Relaxed surfaces of Cs2ZnGe4S10 (I-4)

Miller indices refer to the conventional cell with roughly a = 8.4 Å, c = 14.8 Å. A slab's termination, or an adsorbate's site, needn't be the most stable one. Unless it was free, the lattice is the bulk crystal's, which may come from another functional.

A (101) slab (4 Cs, 8 Ge, 20 S and 2 Zn atoms), relaxed in r2SCAN with the first 13 atoms held:
34
Lattice="8.3352 0 0 -4.1676 8.5191 0 0 0 30.2905" pbc="T T F"
Ge 3.418 2.545 12.909
S 1.703 3.991 12.861
Ge 5.784 5.181 13.394
S 4.168 6.719 13.397
S 2.464 0.74 13.599
Zn 0 7.682 13.937
S 5.034 3.262 14.284
S -1.067 5.793 14.831
S 1.703 8.216 15.46
Cs 0 2.403 15.755
S 3.301 1.596 17.255
Ge 4.917 0.048 17.359
Cs 4.168 5.643 17.572
S 5.872 3.798 8.114
Cs -0.094 6.333 8.702
Ge 4.966 4.101 9.989
S 3.33 5.671 9.963
S 4.153 2.172 10.816
Cs -0.539 1.338 11.369
S -1.717 4.817 11.358
S 1.046 7.42 11.84
Ge 2.567 5.901 12.068
S -0.054 6.61 18.041
S 6.613 0.719 18.626
S 1.221 3.482 19.079
Ge 2.576 1.794 19.384
Ge -0.794 6.979 20.133
S -2.509 8.428 20.099
Zn -0.438 3.425 20.615
Ge 5.766 0.962 20.728
S 4.179 2.54 20.716
S -1.838 5.187 20.752
S 0.872 7.526 21.506
S 7.4 1.664 21.938

A (100) slab (6 Cs, 12 Ge, 30 S and 3 Zn atoms), relaxed in r2SCAN:
51
Lattice="8.3352 0 0 0 14.8603 0 0 0 30.9174" pbc="T T F"
S 1.691 12.301 8.033
S 7.611 0.054 8.696
Cs 4.962 12.569 9.286
Ge 0.902 13.553 9.512
S 5.24 2.477 9.662
S 2.54 0.013 10.359
Ge 6.869 1.259 10.406
S 0.027 12.23 11.131
S 0.099 2.599 11.281
Cs 8.205 7.652 11.477
Zn 4.616 3.203 11.692
Ge 1.666 1.189 12.009
S 5.984 14.844 12.048
S 5.931 4.956 12.352
Ge 7.634 13.509 12.798
S 3.331 7.388 12.97
S 3.043 2.493 13.113
S 0.913 14.789 13.701
S 1.06 9.909 13.766
Ge 4.919 6.111 13.884
S 6.674 12.297 14.299
S 6.616 7.328 14.677
Ge 2.578 8.687 14.661
Cs 0 3.424 15.459
S 4.168 4.726 15.459
S 4.168 10.005 15.459
Zn 0 11.15 15.459
Cs 4.168 14.523 15.459
S 1.719 7.328 16.24
Ge 5.757 8.687 16.257
S 1.661 12.297 16.618
Ge 3.416 6.111 17.033
S 7.275 9.909 17.152
S 7.422 14.789 17.216
S 5.293 2.493 17.804
S 5.005 7.388 17.948
Ge 0.701 13.509 18.119
S 2.404 4.956 18.565
Ge 6.67 1.189 18.908
S 2.351 14.844 18.869
Zn 3.719 3.203 19.226
Cs 0.13 7.652 19.441
S 8.236 2.599 19.636
S 8.308 12.23 19.786
Ge 1.466 1.259 20.511
S 5.796 0.013 20.558
S 3.095 2.477 21.256
Ge 7.433 13.553 21.405
Cs 3.373 12.569 21.631
S 0.725 0.054 22.222
S 6.644 12.301 22.884

A (112) slab (6 Cs, 12 Ge, 30 S and 3 Zn atoms), relaxed in r2SCAN with the first 28 atoms held:
51
Lattice="9.4839 0 0 0 11.7878 0 0 0 32.1638" pbc="T T F"
Ge 5.775 5.281 12.619
S 0.81 8.39 12.808
S 3.646 10.658 13.312
S 0.113 0 13.516
Ge 1.546 10.115 13.87
S 6.232 0.988 14.033
S 2.837 2.356 14.234
S 9.066 3.397 14.356
Ge 4.192 0.613 14.616
S 5.672 4.906 14.739
Ge 0.784 1.673 14.83
Zn 6.9 2.947 15.138
Cs 2.158 5.894 15.138
Cs 6.9 8.841 15.138
S 1.433 9.432 16.005
S 4.204 0 16.761
S 0.718 1.13 17.002
Ge 2.112 11.175 17.237
S 6.631 2.497 17.425
S 9.467 4.764 17.929
S 5.934 5.894 18.133
Ge 7.367 4.221 18.487
S 2.569 6.882 18.651
S 8.658 8.249 18.852
S 5.403 9.291 18.974
Ge 0.529 6.507 19.234
Ge 6.605 7.567 19.448
S 2.009 10.8 19.356
S 4.393 2.45 8.248
S 7.328 4.665 8.698
S 3.873 5.903 8.842
Ge 5.206 4.123 9.227
S 0.413 6.847 9.283
S 6.624 8.25 9.584
S 3.278 9.288 9.799
Ge 7.871 6.423 9.959
Ge 4.573 7.567 10.123
Cs 5.723 0.089 10.449
Cs 1.474 3.562 10.397
Zn 1.458 8.273 10.656
S 5.076 3.559 11.421
S 7.885 5.891 12.131
S 4.439 7.063 12.324
Zn 3.211 8.922 19.18
Cs 7.929 0.066 19.68
S 7.309 3.602 20.628
Cs 3.934 4.629 21.372
S 0.533 6.004 21.401
S 6.507 7.084 21.602
Ge 7.924 5.324 22.009
S 7.7 4.693 23.96

A (123) slab (8 Cs, 16 Ge, 40 S and 4 Zn atoms), relaxed in r2SCAN with the first 34 atoms held:
68
Lattice="9.4839 0 0 -3.6628 18.2746 0 0 0 31.2615" pbc="T T F"
Ge -0.13 7.662 13.241
Ge 5.946 8.742 13.181
Zn 3.237 6.352 13.266
Ge -0.892 11.142 13.326
Ge 4.362 16.135 13.314
S 3.906 8.526 13.84
S -0.157 13.079 13.918
S 2.271 15.662 13.93
Cs 7.979 3.5 14.01
S 7.301 7.152 13.991
S 6.492 10.757 14.003
S 5.757 14.508 13.981
S 4.466 4.557 14.147
S 1.072 6.113 14.136
S 0.541 9.613 14.091
S 5.042 18.132 14.066
Cs 3.237 0.649 14.755
Zn -0.425 13.221 16.244
Ge 5.691 14.532 16.22
Ge 2.283 15.611 16.16
Ge 4.362 4.73 16.292
Ge 4.929 18.011 16.304
S 0.243 15.395 16.818
S -0.157 1.674 16.896
S 2.271 4.257 16.908
S 5.757 3.103 16.96
S 5.042 6.727 17.044
Cs 4.317 10.37 16.989
S 3.638 14.021 16.969
S 2.829 17.627 16.981
S 0.803 11.427 17.125
S -2.591 12.983 17.115
S -3.122 16.482 17.069
Cs -0.425 7.518 17.733
S -1.362 9.285 8.148
Ge -1.416 9.153 10.2
Cs -1.971 14.428 10.901
S 0.003 7.57 11.047
S 5.954 8.739 10.975
S -0.746 11.17 11.111
S 4.447 16.082 11.204
Cs 3.025 11.99 12.479
Zn 8.716 2.332 18.951
Ge 5.584 3.073 19.235
Ge 2.288 4.236 19.153
Ge 4.93 6.562 19.293
Ge 0.709 11.564 19.281
S 5.893 8.445 19.794
S 3.531 2.519 19.883
S 0.258 4.076 19.891
S 2.064 9.895 19.914
S -1.383 11.141 19.94
S 6.884 1.507 19.977
S 2.852 6.216 20.008
S 1.482 13.502 20.017
S 6.313 4.993 20.065
Cs 0.837 16.999 20.155
Cs 5.159 13.707 21.142
Zn 5.188 9.126 21.851
Ge 2.017 9.877 22.186
Ge -1.259 11.067 22.186
Ge 1.403 13.46 22.292
S 3.342 8.29 22.821
S 2.239 15.32 22.824
S -0.025 9.363 22.899
S 6.198 10.807 22.933
S 2.736 11.808 23.03
S -0.71 13.089 22.97
